Relaxed structures: In0.125Ga0.875As/In0.1875Ga0.8125As on GaAs(001)

Each layer is strained to the substrate's lattice, and an alloy is one quasirandom cell.

A superlattice of the two layers (As48Ga40In8), relaxed in r2SCAN:
96
Lattice="7.9917 0 0 0 7.9917 0 0 0 34.6999" pbc="T T T"
Ga 0.024 4.02 0.67
Ga 3.973 4.016 0.716
In 0.023 7.977 0.664
Ga 3.966 7.973 0.678
As 6.006 4.092 2.059
As 5.901 7.896 2.127
As 2.082 0.004 2.228
As 1.988 3.999 2.16
Ga 2.011 2.015 3.617
In 5.985 2.016 3.593
Ga 2.009 5.983 3.612
Ga 5.981 5.979 3.599
As 3.998 5.979 5.041
As 7.988 5.995 5.023
As 0.086 1.998 5.104
As 3.913 2.007 5.121
Ga 0.014 4.012 6.481
Ga 3.984 4.01 6.481
Ga 0.013 7.976 6.479
Ga 3.984 7.974 6.481
As 5.996 -0.001 7.89
As 2.012 4.01 7.896
As 5.982 3.996 7.876
As 1.997 7.979 7.91
Ga 2.012 2.008 9.306
Ga 5.982 2.007 9.307
Ga 2.011 5.986 9.306
Ga 5.98 5.985 9.305
As 0.003 2.08 10.689
As 0.012 5.914 10.668
As 3.982 6.006 10.738
As 3.996 1.983 10.758
Ga 3.986 4.007 12.142
Ga 0.024 4.011 12.171
In 0.023 7.98 12.207
Ga 3.979 7.976 12.202
As 5.984 4.077 13.528
As 2.025 3.994 13.613
As 5.901 7.897 13.672
As 2.095 0.005 13.756
Ga 2.045 2.043 15.111
In 5.971 2.037 15.112
Ga 5.959 5.94 15.095
Ga 2.032 5.951 15.099
As 7.991 5.895 16.466
As 0.106 2.094 16.567
As 3.995 5.959 16.568
As 3.912 2.014 16.664
Ga 0.024 4.019 18.037
Ga 3.981 4.011 18.043
In 0.019 7.963 18.032
Ga 3.977 7.963 17.999
As 5.981 3.999 19.441
As 2.018 4.024 19.483
As 2.114 7.969 19.544
As 5.88 7.987 19.503
Ga 2.053 2.012 20.892
Ga 5.94 2.01 20.884
Ga 2.053 5.983 20.94
Ga 5.939 5.98 20.891
As 7.99 1.996 22.192
As 7.98 5.995 22.212
As 3.998 2.01 22.399
As 4.008 5.983 22.418
Ga 3.999 0.004 23.84
In 7.987 0.006 23.83
Ga 3.998 3.992 23.837
In 7.987 3.991 23.831
As 2.101 3.995 25.345
As 2.087 0.001 25.36
As 5.903 0.003 25.365
As 5.888 3.994 25.35
Ga 2.049 2.008 26.761
Ga 5.94 2.008 26.762
Ga 2.049 5.985 26.762
Ga 5.94 5.985 26.762
As 7.988 2.083 28.091
As 7.989 5.912 28.096
As 3.997 1.985 28.241
As 3.995 6.009 28.245
In 7.983 0.005 29.631
Ga 3.997 3.994 29.62
Ga 7.986 3.994 29.603
Ga 3.996 0.004 29.681
As 2.006 3.987 31.021
As 5.979 3.995 31.039
As 2.075 0.012 31.161
As 5.909 0.004 31.179
Ga 2.026 2.043 32.517
Ga 5.956 2.043 32.526
Ga 2.025 5.952 32.472
Ga 5.953 5.953 32.516
As 0.016 5.901 33.835
As 0 2.099 33.878
As 3.987 2.024 33.995
As 3.963 5.969 33.955
